Relaxed crystal structures

Mg4NiO5 (R-3m), relaxed in r2SCAN+U:
{"group": "R-3m", "cell": {"a": 2.974, "c": 36.259}, "sites": [["Ni", "3a", 0, 0, 0], ["Mg", "6c", 0, 0, 0.2001], ["Mg", "6c", 0, 0, 0.3996], ["O", "6c", 0, 0, 0.0997], ["O", "6c", 0, 0, 0.2998], ["O", "3b", 0, 0, 0.5]]}

MgNiO3 (R-3), relaxed in r2SCAN+U:
{"group": "R-3", "cell": {"a": 4.879, "c": 13.521}, "sites": [["Mg", "6c", 0, 0, 0.3607], ["Ni", "6c", 0, 0, 0.1604], ["O", "18f", 0.3151, 0.0263, 0.2437]]}

Mg4NiO5 (R-3m), relaxed in r2SCAN+U:
{"group": "R-3m", "cell": {"a": 2.974, "c": 72.661}, "sites": [["Ni", "6c", 0, 0, 0.35], ["Mg", "6c", 0, 0, 0.0497], ["Mg", "6c", 0, 0, 0.15], ["Mg", "6c", 0, 0, 0.2502], ["Mg", "6c", 0, 0, 0.4499], ["O", "3a", 0, 0, 0], ["O", "6c", 0, 0, 0.0999], ["O", "6c", 0, 0, 0.2001], ["O", "6c", 0, 0, 0.2999], ["O", "6c", 0, 0, 0.3998], ["O", "3b", 0, 0, 0.5]]}

Zn3NiO4 (Cm), relaxed in r2SCAN+U:
{"group": "Cm", "cell": {"a": 6.464, "b": 6.376, "c": 5.534, "beta": 124.21}, "sites": [["Zn", "2a", 0, 0, 0], ["Zn", "4b", 0.0032, 0.2527, 0.4964], ["Ni", "2a", 0.4913, 0, 0.9931], ["O", "2a", 0.1198, 0, 0.7415], ["O", "2a", 0.6327, 0, 0.7567], ["O", "4b", 0.1357, 0.2518, 0.2503]]}

Mg3NiO4 (R-3m), relaxed in r2SCAN+U:
{"group": "R-3m", "cell": {"a": 2.975, "c": 28.977}, "sites": [["Ni", "3a", 0, 0, 0], ["Mg", "6c", 0, 0, 0.2505], ["Mg", "3b", 0, 0, 0.5], ["O", "6c", 0, 0, 0.1248], ["O", "6c", 0, 0, 0.3753]]}

Mg4NiO5 (P63/mmc), relaxed in r2SCAN+U:
{"group": "P6_3/mmc", "cell": {"a": 2.963, "c": 24.441}, "sites": [["Ni", "2a", 0, 0, 0], ["Mg", "4f", "1/3", "2/3", 0.9015], ["Mg", "4f", "1/3", "2/3", 0.1979], ["O", "4f", "1/3", "2/3", 0.0499], ["O", "4e", 0, 0, 0.1483], ["O", "2d", "1/3", "2/3", 0.75]]}
